Relaxed structures from a DFT study of interstitial H near the interface of SiO2 on Si(110)

They can include metastable forms and reference structures, such as a clean host or a free molecule. Learned potentials proposed many of the starting structures, and made any amorphous part.

A periodic cell (H7O73Si152, charge +1), relaxed in r2SCAN:
232
Lattice="10.8886 0 0 0 11.5491 0 -0.1241 0.8352 31.0585" pbc="T T T"
Si 1.504 4.064 0.517
Si 1.511 0.306 0.576
Si 7.945 2.103 0.616
Si 7.975 5.936 0.633
Si 1.435 7.877 0.635
Si 2.912 2.184 0.747
Si 2.841 6.007 0.657
Si 2.717 9.849 0.67
Si 6.567 0.207 0.827
Si 6.648 4.035 0.835
H 7.666 8.717 0.839
Si 8.265 10.191 0.809
Si 6.471 7.682 0.932
Si 9.503 2.179 2.437
Si 0.03 4.094 2.427
Si 0.07 0.321 2.498
Si 9.517 6.018 2.452
Si 0.009 7.931 2.525
Si 4.031 5.997 2.691
Si 3.948 9.888 2.68
Si 9.63 9.925 2.662
Si 5.328 0.23 2.777
Si 4.034 2.191 2.782
Si 5.395 4.094 2.782
Si 5.296 7.984 2.861
Si 1.305 0.281 4.528
Si 8.182 2.178 4.45
Si 1.273 4.103 4.477
Si 8.183 6.016 4.456
Si 1.289 7.943 4.527
Si 8.179 9.891 4.545
Si 6.814 0.258 4.576
Si 2.644 2.199 4.63
Si 6.828 4.1 4.597
Si 2.637 6.017 4.565
Si 6.836 7.95 4.607
Si 2.622 9.882 4.587
Si 9.489 2.18 6.424
Si 10.84 4.108 6.429
Si 9.491 6.034 6.429
Si 5.419 0.26 6.481
Si 10.847 0.262 6.46
Si 4.061 2.193 6.502
Si 5.433 4.11 6.495
Si 4.056 6.027 6.459
Si 5.424 7.956 6.499
Si 10.848 7.951 6.47
Si 4.052 9.882 6.471
Si 9.502 9.881 6.487
Si 1.34 0.259 8.38
Si 6.768 0.258 8.405
Si 2.697 2.187 8.411
Si 8.127 2.184 8.357
Si 1.333 4.11 8.355
Si 6.774 4.111 8.417
Si 2.701 6.032 8.386
Si 8.128 6.038 8.362
Si 1.341 7.956 8.387
Si 6.767 7.959 8.428
Si 2.701 9.882 8.405
Si 8.127 9.883 8.401
Si 4.05 2.186 10.334
Si 9.5 2.183 10.276
Si -0.033 4.114 10.28
Si 5.411 4.111 10.335
Si 4.054 6.036 10.316
Si 9.499 6.04 10.28
Si -0.02 7.959 10.317
Si 4.051 9.883 10.343
Si 9.506 9.881 10.31
Si -0.027 11.807 10.305
Si 5.409 11.808 10.327
Si 5.412 7.962 10.355
Si 2.674 2.185 12.241
Si 8.136 2.182 12.201
Si 1.325 4.119 12.209
Si 6.783 4.113 12.244
Si 2.692 6.04 12.232
Si 8.14 6.042 12.207
Si 8.153 9.883 12.236
Si 1.325 11.803 12.241
Si 6.784 11.798 12.235
Si 1.331 7.964 12.26
Si 6.781 7.971 12.279
Si 2.692 9.887 12.274
Si 4.065 2.171 14.133
Si 9.515 2.181 14.104
Si -0.032 4.112 14.131
Si 9.496 6.048 14.124
Si 4.079 6.057 14.137
Si 5.407 4.101 14.16
Si -0.026 7.964 14.196
Si 5.412 7.983 14.213
Si 4.033 9.892 14.225
Si 9.495 9.88 14.173
Si -0.028 11.804 14.171
Si 5.414 11.81 14.15
Si 8.203 2.189 16.034
Si 1.454 4.095 15.961
Si 8.068 6.042 15.989
Si 2.711 6.054 16.032
Si 2.765 2.153 16.075
Si 6.778 4.085 16.068
Si 8.075 9.896 16.056
Si 1.318 11.837 16.114
Si 6.778 11.843 16.062
Si 1.298 7.957 16.161
Si 6.703 7.978 16.195
Si 2.666 9.888 16.178
Si 9.498 5.933 17.81
Si 9.626 2.32 17.937
Si 0.166 4.183 17.861
Si 4.112 2.171 18.022
Si 5.446 4.101 18.027
Si 4.023 5.977 17.974
Si 10.681 7.953 18.013
Si 9.415 9.95 17.959
Si 5.451 11.787 18.007
Si -0.055 11.812 18.052
Si 5.28 7.929 18.16
Si 3.986 9.963 18.165
O 8.579 2.757 19.139
O 8.576 5.514 19.121
H 3.203 2.175 19.208
O 0.991 4.328 19.297
O 3.076 5.95 19.318
O 8.524 10.068 19.349
O 6.427 11.7 19.331
O 6.361 4.128 19.409
O 0.853 11.598 19.412
O 3.121 10.269 19.548
O 6.088 7.661 19.593
Si 7.949 4.139 19.713
Si 1.891 5.325 20.212
Si 0.273 7.915 20.303
Si 7.431 10.835 20.253
Si 1.763 10.65 20.364
O 1.018 6.552 20.8
O 1.051 9.259 20.775
H 9.831 7.941 20.94
Si 6.099 8.181 21.118
O 6.658 9.699 21.11
O 8.305 4.136 21.265
O 8.101 11.876 21.292
O 2.5 4.5 21.449
O 1.968 11.454 21.742
O 4.613 8.227 21.78
O 6.963 7.202 22.101
O 4.964 3.991 22.347
O 3.125 2.095 22.373
Si 3.371 3.687 22.509
Si 8.746 4.61 22.723
Si 7.715 0.838 22.776
O 6.623 2.02 22.764
O 9.189 6.176 22.811
Si 2.104 0.978 22.939
O 9.992 3.736 23.239
Si 8.085 7.271 23.283
O 0.73 1.698 23.411
Si 6.101 3.42 23.366
Si 4.431 8.344 23.384
O 9.049 1.288 23.542
O 8.4 8.864 23.463
O 7.388 4.377 23.597
O 7.03 11.181 23.576
O 3.172 9.265 23.762
Si 10.231 2.297 23.945
O 2.949 4.061 24.041
O 4.125 6.865 23.994
O 5.794 8.953 24.035
Si 7.212 9.724 24.197
O 2.693 11.777 24.256
H 0.374 9.223 24.451
O 0.771 10.074 24.645
O 5.362 3.276 24.814
O 7.804 6.84 24.844
Si 2.373 10.266 24.752
Si 3.915 3.804 25.323
Si 3.611 6.693 25.522
O 10.144 2.527 25.559
O 2.006 6.952 25.624
O 7.562 9.933 25.767
O 10.279 7.137 25.899
O 9.059 4.866 26.123
O 4.012 5.232 26.093
Si 8.8 6.461 26.063
H 6.609 0.716 26.269
O 3.284 2.684 26.289
O 2.861 10.025 26.289
O 4.366 7.84 26.368
Si 9.471 3.422 26.721
Si 0.8 7.023 26.693
Si 6.739 10.903 26.784
O 5.298 10.261 27.042
Si 4.054 9.264 27.065
O 8.139 2.772 27.396
O 8.137 7.018 27.431
O 1.395 1.294 27.543
Si 2.662 2.276 27.702
O 0.883 5.75 27.663
O 0.991 8.295 27.662
O 10.48 3.567 27.987
O 7.477 10.929 28.232
O 9.89 12.041 28.278
O 2.182 3.612 28.494
O 9.665 9.437 28.505
O 3.739 1.466 28.609
Si 0.798 4.447 28.587
O 3.82 8.853 28.628
O 7.405 4.919 28.741
Si 0.56 12.118 28.71
Si 7.467 3.318 28.76
Si 7.408 6.519 28.77
O 5.887 7.087 28.843
Si 0.346 9.173 28.829
Si 8.947 10.848 28.829
O 5.942 2.811 28.85
O 1.109 10.603 28.906
Si 4.713 7.913 29.59
Si 4.804 2.033 29.672
O 0.668 1.32 30.149
O 8.309 2.848 30.085
O 0.545 4.843 30.141
O 8.259 6.982 30.093
O 0.458 8.494 30.293
O 3.732 6.909 30.4
O 5.512 0.85 30.53
O 8.913 10.988 30.454
H 3.555 10.678 30.604
O 4.026 3.01 30.703
O 5.467 8.879 30.675
H 5.584 4.975 30.752

A periodic cell (H7O73Si152, charge +1), relaxed in r2SCAN:
232
Lattice="10.8886 0 0 0 11.5491 0 -0.1241 0.8352 31.0585" pbc="T T T"
Si 1.506 4.09 0.51
Si 1.511 0.313 0.624
Si 7.942 2.155 0.6
Si 2.818 6.052 0.641
Si 7.953 6.056 0.644
Si 2.912 2.2 0.747
Si 1.4 7.931 0.681
Si 2.733 9.868 0.715
Si 6.649 0.203 0.769
Si 6.655 4.112 0.828
Si 6.632 7.972 0.894
Si 8.002 9.856 0.902
Si 9.495 2.194 2.426
Si 0.029 4.103 2.424
Si 0.015 0.302 2.492
Si 9.511 6.022 2.453
Si -0.008 7.937 2.575
Si 9.556 9.904 2.64
Si 5.374 0.223 2.731
Si 4.019 6.029 2.678
Si 3.995 9.876 2.699
Si 4.061 2.186 2.766
Si 5.381 4.117 2.763
Si 5.344 7.966 2.807
Si 8.174 2.193 4.443
Si 1.288 0.274 4.512
Si 1.283 4.106 4.468
Si 8.182 6.028 4.462
Si 1.3 7.957 4.549
Si 6.814 0.265 4.569
Si 2.646 2.188 4.604
Si 6.816 4.117 4.586
Si 2.64 6.026 4.561
Si 6.82 7.953 4.606
Si 2.634 9.894 4.584
Si 8.166 9.888 4.565
Si 9.487 2.19 6.416
Si 10.847 4.111 6.423
Si 9.495 6.037 6.429
Si 5.419 0.268 6.475
Si 10.845 0.27 6.457
Si 4.052 2.194 6.491
Si 5.426 4.114 6.488
Si 4.051 6.032 6.46
Si 5.417 7.96 6.5
Si 10.848 7.959 6.481
Si 4.051 9.891 6.475
Si 9.502 9.888 6.495
Si 1.337 0.267 8.38
Si 6.768 0.267 8.402
Si 2.696 2.193 8.407
Si 8.128 2.192 8.354
Si 1.331 4.115 8.355
Si 6.77 4.117 8.411
Si 2.698 6.038 8.388
Si 8.128 6.042 8.361
Si 1.341 7.963 8.396
Si 6.766 7.964 8.426
Si 2.7 9.891 8.408
Si 8.125 9.89 8.404
Si 4.05 2.193 10.331
Si 9.498 2.191 10.277
Si -0.034 4.121 10.28
Si 5.411 4.119 10.333
Si 4.053 6.043 10.318
Si 9.497 6.048 10.282
Si -0.022 7.967 10.322
Si 4.051 9.892 10.345
Si 9.504 9.889 10.314
Si -0.029 11.815 10.306
Si 5.41 11.817 10.326
Si 5.413 7.969 10.356
Si 2.674 2.194 12.24
Si 8.137 2.191 12.204
Si 1.325 4.128 12.21
Si 6.782 4.122 12.245
Si 2.692 6.049 12.235
Si 8.14 6.051 12.21
Si 8.152 9.892 12.241
Si 1.324 11.812 12.243
Si 6.783 11.807 12.236
Si 1.33 7.973 12.264
Si 6.78 7.98 12.281
Si 2.692 9.896 12.277
Si 4.065 2.181 14.134
Si 9.515 2.19 14.109
Si -0.032 4.121 14.134
Si 4.079 6.066 14.141
Si 9.496 6.058 14.129
Si 5.407 4.111 14.161
Si -0.026 7.974 14.201
Si 5.412 7.992 14.217
Si 4.033 9.902 14.229
Si 9.494 9.889 14.178
Si -0.028 11.814 14.175
Si 5.414 11.82 14.153
Si 8.203 2.199 16.041
Si 1.454 4.106 15.965
Si 2.713 6.065 16.039
Si 8.069 6.052 15.996
Si 2.765 2.164 16.077
Si 6.779 4.095 16.069
Si 8.075 9.906 16.063
Si 1.319 11.848 16.118
Si 6.777 11.853 16.067
Si 1.299 7.967 16.166
Si 6.703 7.988 16.2
Si 2.667 9.898 16.185
Si 9.498 5.944 17.818
Si 9.627 2.332 17.945
Si 0.167 4.194 17.865
Si 4.112 2.182 18.024
Si 5.448 4.111 18.027
Si 4.026 5.987 17.98
Si 10.681 7.965 18.019
Si 9.415 9.963 17.967
Si 5.45 11.799 18.012
Si -0.053 11.824 18.057
Si 5.283 7.94 18.168
Si 3.987 9.974 18.173
O 8.582 5.525 19.134
H 3.203 2.188 19.211
O 8.588 2.769 19.156
O 0.991 4.34 19.303
O 3.084 5.953 19.33
O 6.426 11.714 19.34
O 6.363 4.136 19.409
O 8.528 10.086 19.36
O 0.852 11.609 19.42
O 6.096 7.675 19.601
O 3.122 10.281 19.559
Si 7.95 4.151 19.722
Si 1.894 5.333 20.218
Si 0.278 7.925 20.306
Si 7.431 10.852 20.26
Si 1.763 10.662 20.371
O 1.026 6.564 20.808
O 1.052 9.271 20.789
H 9.838 7.949 20.949
Si 6.109 8.195 21.125
O 6.663 9.715 21.122
O 8.285 4.152 21.28
O 8.096 11.893 21.305
O 2.496 4.503 21.458
O 4.624 8.236 21.791
O 1.964 11.468 21.752
O 6.974 7.222 22.115
O 3.128 2.104 22.401
O 4.961 4.006 22.366
Si 3.367 3.7 22.524
Si 8.738 4.625 22.733
Si 7.714 0.856 22.788
O 6.624 2.04 22.784
O 9.195 6.188 22.818
Si 2.1 0.987 22.953
O 9.985 3.749 23.245
Si 8.102 7.292 23.291
O 0.729 1.712 23.428
Si 6.097 3.438 23.386
Si 4.445 8.353 23.393
O 8.412 8.889 23.469
O 9.05 1.299 23.554
O 7.384 4.397 23.619
O 7.03 11.203 23.597
O 3.18 9.268 23.77
Si 10.228 2.314 23.955
O 4.153 6.875 24.01
O 5.804 8.968 24.048
O 2.944 4.083 24.054
Si 7.221 9.742 24.204
H 0.394 9.216 24.323
O 2.676 11.773 24.271
O 0.765 10.032 24.663
O 5.351 3.282 24.831
Si 2.365 10.258 24.756
O 7.841 6.873 24.86
Si 3.903 3.815 25.338
Si 3.633 6.706 25.536
O 10.136 2.549 25.568
O 2.026 6.973 25.623
O 7.571 9.952 25.779
O 10.305 7.195 25.965
O 4.016 5.243 26.11
Si 8.825 6.503 26.092
O 9.101 4.911 26.15
O 3.25 2.699 26.297
O 2.833 10.017 26.3
H 6.685 0.751 26.358
O 4.377 7.858 26.385
Si 9.47 3.448 26.732
Si 0.84 6.994 26.71
Si 6.735 10.908 26.794
O 5.271 10.315 26.99
Si 4.05 9.286 27.07
O 8.119 2.812 27.381
O 8.132 7.06 27.442
O 1.353 1.307 27.56
O 0.903 5.658 27.585
Si 2.648 2.267 27.712
O 1.114 8.165 27.8
O 10.463 3.539 28.017
O 9.752 9.393 28.319
O 7.462 10.832 28.269
O 9.846 12.011 28.418
O 2.173 3.581 28.537
O 3.739 1.452 28.596
Si 0.793 4.422 28.593
O 3.844 8.914 28.638
Si 7.445 3.36 28.749
O 7.381 4.96 28.724
Si 8.957 10.718 28.747
Si 0.557 12.116 28.742
O 5.922 2.84 28.829
Si 7.403 6.559 28.783
Si 0.407 9.167 28.805
O 1.141 10.604 28.838
O 5.89 7.14 28.861
Si 4.738 7.988 29.625
Si 4.804 2.036 29.66
O 8.303 2.899 30.063
O 0.545 4.881 30.127
O 8.275 7.021 30.091
O 0.666 1.28 30.186
O 3.731 6.988 30.409
O 0.271 8.713 30.373
O 5.546 0.863 30.496
O 8.941 10.48 30.47
H 3.527 10.693 30.612
O 4.014 2.998 30.692
H 5.581 5.02 30.749
O 5.495 8.974 30.661
H 9.611 9.772 30.657

A periodic cell (H7O73Si152, charge -1), relaxed in r2SCAN:
232
Lattice="10.8886 0 0 0 11.5491 0 -0.1241 0.8352 31.0585" pbc="T T T"
Si 1.565 0.331 0.586
Si 7.901 2.183 0.64
Si 1.525 4.077 0.563
H 9.823 0.272 0.706
Si 2.847 6.039 0.698
Si 7.937 6.079 0.66
Si 1.436 7.908 0.679
Si 2.747 9.866 0.734
Si 6.642 0.204 0.83
Si 2.944 2.204 0.794
Si 6.631 4.141 0.844
Si 8.045 9.885 0.81
Si 6.653 8.025 0.884
Si 10.626 0.294 2.058
Si 9.445 2.259 2.462
Si 0.023 4.118 2.456
Si 9.52 6.041 2.458
Si 10.875 7.96 2.558
Si 9.496 9.87 2.635
Si 4.062 6.034 2.718
Si 3.986 9.882 2.737
Si 5.358 0.239 2.767
Si 4.062 2.199 2.825
Si 5.398 4.116 2.806
Si 5.367 7.988 2.809
Si 1.192 0.28 4.39
Si 8.185 2.203 4.492
Si 1.301 4.104 4.485
Si 8.191 6.043 4.47
Si 1.308 7.978 4.535
Si 6.822 0.269 4.588
Si 2.605 2.145 4.631
Si 6.836 4.124 4.621
Si 2.641 6.04 4.573
Si 6.828 7.967 4.622
Si 2.599 9.948 4.604
Si 8.183 9.895 4.586
Si 0.008 0.272 6.43
Si 9.514 2.177 6.443
Si 10.851 4.117 6.43
Si 9.506 6.048 6.436
Si 5.419 0.272 6.484
Si 4.051 2.2 6.485
Si 5.425 4.12 6.505
Si 4.056 6.041 6.471
Si 5.421 7.967 6.51
Si 10.856 7.971 6.473
Si 4.049 9.892 6.468
Si 9.524 9.911 6.507
Si 1.336 0.268 8.381
Si 6.774 0.27 8.406
Si 2.702 2.192 8.407
Si 8.141 2.192 8.365
Si 1.339 4.117 8.359
Si 6.782 4.12 8.418
Si 2.701 6.043 8.394
Si 8.138 6.047 8.367
Si 1.348 7.971 8.391
Si 6.777 7.969 8.43
Si 2.709 9.898 8.409
Si 8.139 9.896 8.408
Si 4.055 2.195 10.332
Si 9.506 2.189 10.287
Si -0.026 4.121 10.285
Si 5.42 4.12 10.337
Si 4.061 6.046 10.32
Si 9.507 6.05 10.285
Si -0.014 7.971 10.32
Si 4.058 9.893 10.346
Si 9.511 9.893 10.319
Si -0.016 11.817 10.313
Si 5.417 11.818 10.33
Si 5.422 7.972 10.358
Si 2.683 2.193 12.243
Si 8.144 2.19 12.209
Si 1.332 4.127 12.214
Si 6.789 4.121 12.249
Si 2.7 6.048 12.236
Si 8.149 6.05 12.212
Si 8.16 9.892 12.244
Si 1.33 11.812 12.249
Si 6.789 11.807 12.24
Si 1.337 7.973 12.263
Si 6.787 7.979 12.285
Si 2.701 9.896 12.279
Si 4.07 2.178 14.139
Si 9.521 2.187 14.111
Si -0.024 4.118 14.137
Si 4.084 6.063 14.143
Si 9.502 6.055 14.131
Si 5.414 4.108 14.165
Si -0.017 7.971 14.2
Si 5.419 7.989 14.22
Si 4.039 9.899 14.231
Si 9.501 9.886 14.181
Si -0.019 11.811 14.18
Si 5.421 11.817 14.157
Si 8.209 2.195 16.041
Si 1.459 4.1 15.97
Si 8.076 6.048 15.999
Si 2.718 6.059 16.04
Si 2.773 2.159 16.083
Si 6.784 4.091 16.074
Si 8.081 9.9 16.063
Si 1.325 11.843 16.123
Si 6.784 11.848 16.07
Si 1.305 7.962 16.167
Si 6.707 7.983 16.204
Si 2.674 9.893 16.188
Si 9.504 5.935 17.818
Si 9.63 2.323 17.941
Si 0.173 4.185 17.869
Si 4.122 2.176 18.029
Si 5.456 4.107 18.031
Si 4.028 5.981 17.979
Si 10.688 7.956 18.017
Si 9.42 9.952 17.963
Si 5.46 11.791 18.014
Si -0.05 11.815 18.054
Si 5.287 7.933 18.17
Si 3.991 9.97 18.175
O 8.585 2.758 19.147
O 8.588 5.516 19.137
H 3.22 2.181 19.221
O 0.995 4.329 19.311
O 3.084 5.948 19.329
O 6.434 11.7 19.344
O 6.368 4.135 19.418
O 8.532 10.066 19.358
O 0.853 11.603 19.419
O 6.092 7.655 19.604
O 3.129 10.285 19.562
Si 7.957 4.141 19.722
Si 1.898 5.327 20.222
Si 0.278 7.918 20.305
Si 7.438 10.831 20.261
Si 1.764 10.657 20.37
O 1.024 6.556 20.806
O 1.06 9.261 20.774
H 9.839 7.944 20.948
Si 6.107 8.173 21.13
O 6.661 9.694 21.113
O 8.311 4.129 21.274
O 8.113 11.87 21.298
O 2.505 4.509 21.464
O 1.954 11.463 21.748
O 4.622 8.215 21.793
O 6.977 7.192 22.105
O 4.968 3.98 22.348
O 3.112 2.098 22.37
Si 3.373 3.687 22.522
Si 8.751 4.606 22.733
Si 7.723 0.832 22.784
O 6.638 2.021 22.76
O 9.201 6.169 22.805
Si 2.098 0.981 22.951
O 9.99 3.725 23.248
Si 8.105 7.269 23.288
O 0.73 1.698 23.441
Si 6.106 3.415 23.37
Si 4.441 8.334 23.401
O 8.413 8.866 23.438
O 9.055 1.277 23.554
O 7.387 4.38 23.599
O 7.024 11.172 23.564
O 3.192 9.268 23.771
Si 10.226 2.295 23.976
O 4.128 6.854 24.003
O 5.814 8.935 24.033
O 2.961 4.052 24.053
Si 7.228 9.717 24.191
O 2.708 11.773 24.249
O 0.791 10.096 24.635
O 5.369 3.258 24.812
O 7.838 6.849 24.848
H 0.349 9.253 24.755
Si 2.393 10.268 24.769
Si 3.925 3.783 25.342
Si 3.617 6.676 25.537
O 10.12 2.536 25.579
O 2.008 6.902 25.626
O 7.607 9.924 25.745
O 10.296 7.168 25.927
O 9.087 4.889 26.143
O 4.037 5.216 26.096
Si 8.816 6.484 26.097
O 3.298 2.653 26.285
O 2.887 10.027 26.294
H 6.661 12.244 26.272
O 4.36 7.834 26.367
Si 0.82 7.006 26.72
Si 9.464 3.437 26.759
Si 6.787 10.88 26.786
O 5.336 10.239 26.99
Si 4.078 9.261 27.08
O 8.124 2.8 27.413
O 8.128 7.051 27.439
O 1.386 1.277 27.499
Si 2.658 2.252 27.705
O 0.855 5.733 27.681
O 1.079 8.276 27.667
O 10.481 3.556 28.013
O 7.531 10.875 28.212
O 2.189 3.615 28.448
O 9.753 9.413 28.424
O 9.901 12.014 28.442
O 3.74 1.466 28.62
Si 0.805 4.431 28.617
O 3.837 8.881 28.633
O 7.347 4.958 28.68
Si 0.606 12.105 28.724
O 5.917 2.83 28.835
Si 7.434 3.361 28.776
Si 7.392 6.554 28.79
Si 0.415 9.165 28.828
O 5.88 7.139 28.854
O 1.175 10.595 28.876
Si 8.97 10.755 28.894
Si 4.726 7.969 29.644
Si 4.798 2.053 29.696
O 0.888 1.368 30.084
O 8.284 2.949 30.099
O 8.262 6.981 30.099
O 0.586 4.829 30.164
O 0.507 8.51 30.298
O 3.716 6.968 30.421
O 5.524 0.89 30.55
O 8.821 10.669 30.486
O 4.012 3.053 30.693
O 5.47 8.957 30.672
H 3.572 10.665 30.657
H 5.528 5.099 30.792

A periodic cell (H7O73Si152, charge -1), relaxed in r2SCAN:
232
Lattice="10.8886 0 0 0 11.5491 0 -0.1241 0.8352 31.0585" pbc="T T T"
H 0.043 8.937 0.155
Si 1.247 8.039 0.463
Si 1.551 0.304 0.633
Si 1.53 4.144 0.553
Si 7.928 2.171 0.681
Si 7.981 6.102 0.658
Si 2.77 6.167 0.663
Si 2.89 2.234 0.791
Si 2.735 9.844 0.763
Si 8.067 9.949 0.85
Si 6.617 0.227 0.885
Si 6.685 4.156 0.879
Si 6.696 8.049 0.866
Si 0.031 4.129 2.447
Si 0.022 0.288 2.491
Si 9.522 2.202 2.462
Si 9.55 6.076 2.475
Si 0.078 7.958 2.58
Si 9.576 9.879 2.639
Si 4.012 6.075 2.681
Si 4.002 9.885 2.728
Si 5.328 0.267 2.805
Si 4.045 2.23 2.808
Si 5.369 4.162 2.787
Si 5.379 7.992 2.784
Si 1.298 0.277 4.51
Si 8.181 2.208 4.461
Si 1.288 4.137 4.488
Si 8.194 6.049 4.463
Si 6.822 0.279 4.595
Si 2.628 2.212 4.634
Si 6.825 4.137 4.596
Si 2.66 6.049 4.585
Si 1.292 7.951 4.59
Si 6.834 7.975 4.601
Si 2.633 9.885 4.607
Si 8.188 9.907 4.555
Si 9.497 2.203 6.427
Si 10.848 4.133 6.437
Si 9.494 6.055 6.441
Si 5.424 0.28 6.494
Si 10.852 0.278 6.456
Si 4.057 2.207 6.504
Si 5.436 4.124 6.499
Si 4.065 6.043 6.475
Si 5.429 7.973 6.495
Si 10.854 7.971 6.513
Si 4.056 9.901 6.486
Si 9.503 9.899 6.499
Si 1.341 0.275 8.38
Si 6.772 0.276 8.417
Si 2.699 2.203 8.416
Si 8.137 2.199 8.362
Si 1.336 4.127 8.363
Si 6.778 4.122 8.421
Si 2.705 6.05 8.397
Si 8.129 6.052 8.37
Si 1.342 7.972 8.42
Si 6.769 7.975 8.427
Si 2.705 9.898 8.418
Si 8.131 9.9 8.409
Si 4.051 2.199 10.34
Si 9.504 2.196 10.281
Si -0.03 4.128 10.286
Si 5.414 4.124 10.339
Si 4.056 6.05 10.324
Si 9.498 6.053 10.289
Si -0.018 7.972 10.341
Si 9.507 9.894 10.318
Si -0.023 11.82 10.306
Si 5.412 11.823 10.337
Si 5.417 7.976 10.356
Si 4.053 9.898 10.353
Si 2.675 2.197 12.246
Si 8.139 2.193 12.202
Si 1.326 4.132 12.216
Si 2.695 6.052 12.239
Si 8.142 6.053 12.215
Si 8.155 9.895 12.241
Si 1.326 11.814 12.243
Si 6.785 11.81 12.244
Si 6.784 4.124 12.25
Si 1.331 7.975 12.277
Si 6.782 7.983 12.282
Si 2.695 9.898 12.283
Si 4.064 2.181 14.14
Si 9.515 2.191 14.103
Si -0.031 4.121 14.137
Si 4.08 6.065 14.141
Si 9.495 6.058 14.135
Si 5.408 4.11 14.165
Si -0.024 7.973 14.209
Si 5.413 7.992 14.216
Si 4.034 9.902 14.233
Si 9.495 9.889 14.176
Si -0.027 11.815 14.171
Si 5.415 11.82 14.158
Si 8.203 2.199 16.03
Si 1.452 4.1 15.969
Si 8.066 6.048 16
Si 2.71 6.059 16.034
Si 2.768 2.161 16.084
Si 6.774 4.092 16.076
Si 8.073 9.903 16.054
Si 1.319 11.846 16.113
Si 6.778 11.852 16.069
Si 1.299 7.963 16.171
Si 6.7 7.987 16.199
Si 2.666 9.897 16.186
Si 9.494 5.931 17.819
Si 9.624 2.322 17.928
Si 0.168 4.185 17.87
Si 9.416 9.95 17.949
Si 4.116 2.178 18.032
Si 5.446 4.112 18.037
Si 4.016 5.987 17.973
Si 10.677 7.953 18.014
Si -0.058 11.815 18.042
Si 5.457 11.795 18.017
Si 5.272 7.94 18.158
Si 3.983 9.978 18.171
O 8.561 2.751 19.12
O 8.582 5.51 19.138
H 3.21 2.18 19.221
O 0.994 4.328 19.308
O 3.062 5.972 19.314
O 8.527 10.061 19.339
O 6.434 11.701 19.342
O 6.36 4.138 19.421
O 0.847 11.606 19.404
O 6.069 7.66 19.592
O 3.12 10.29 19.557
Si 7.95 4.131 19.718
Si 1.886 5.341 20.216
Si 0.253 7.921 20.303
Si 7.441 10.826 20.253
Si 1.751 10.657 20.361
O 0.997 6.558 20.797
O 1.045 9.261 20.755
H 9.815 7.953 20.944
Si 6.09 8.176 21.12
O 6.665 9.688 21.1
O 8.327 4.09 21.263
O 8.131 11.857 21.288
O 2.511 4.544 21.459
O 1.928 11.454 21.743
O 4.61 8.252 21.787
O 6.947 7.17 22.077
O 3.076 2.111 22.294
O 4.964 3.96 22.331
Si 3.366 3.687 22.499
O 6.629 1.99 22.73
Si 8.745 4.578 22.726
Si 7.729 0.815 22.772
O 9.174 6.144 22.786
Si 2.097 0.99 22.926
Si 6.097 3.379 23.349
O 9.992 3.715 23.256
Si 8.076 7.242 23.26
Si 4.439 8.352 23.4
O 8.406 8.832 23.392
O 0.73 1.685 23.452
O 9.051 1.274 23.551
O 7.377 4.343 23.579
O 7.038 11.153 23.553
O 3.206 9.296 23.794
Si 10.226 2.284 23.984
O 2.958 4.017 24.038
O 4.123 6.861 23.966
O 5.822 8.929 24.035
Si 7.25 9.693 24.168
O 2.772 11.809 24.203
O 0.848 10.137 24.734
O 5.36 3.205 24.789
O 7.766 6.824 24.813
Si 2.453 10.33 24.796
Si 3.93 3.761 25.324
Si 3.593 6.646 25.488
O 1.976 6.785 25.54
H 0.435 9.647 25.45
O 10.117 2.519 25.589
O 7.688 9.89 25.708
O 10.244 7.018 25.814
O 4.072 5.204 26.047
Si 8.747 6.422 26.048
O 8.939 4.817 26.093
O 3.292 2.67 26.304
O 4.28 7.814 26.347
O 2.989 10.125 26.309
H 6.729 12.181 26.314
Si 0.774 7.012 26.595
Si 9.444 3.428 26.755
Si 6.867 10.802 26.786
O 5.435 10.127 26.976
Si 4.113 9.248 27.076
O 0.94 8.463 27.279
O 8.126 7.025 27.413
O 8.161 2.745 27.477
O 1.375 1.365 27.576
Si 2.654 2.331 27.74
O 0.865 5.912 27.758
O 10.492 3.686 27.957
O 7.594 10.75 28.213
O 2.186 3.72 28.44
O 9.932 11.966 28.359
Si 0.801 4.548 28.611
O 3.864 8.871 28.627
O 3.728 1.537 28.659
O 7.414 4.943 28.709
Si 0.527 9.134 28.701
O 9.804 9.372 28.664
Si 0.613 12.089 28.739
Si 7.467 3.346 28.819
Si 7.418 6.545 28.789
O 1.236 10.595 28.784
O 5.935 2.856 28.889
O 5.9 7.115 28.864
Si 9.013 10.757 28.943
Si 4.8 2.089 29.737
Si 4.763 7.98 29.653
O 1.011 8.213 29.922
O 8.309 2.92 30.146
O 8.29 6.989 30.093
O 0.745 1.267 30.177
O 0.557 4.857 30.174
O 3.783 7.009 30.489
O 8.776 10.987 30.508
O 5.523 0.921 30.588
O 5.554 9 30.626
O 4.003 3.078 30.735
H 3.579 10.723 30.697
H 5.629 5.043 30.783
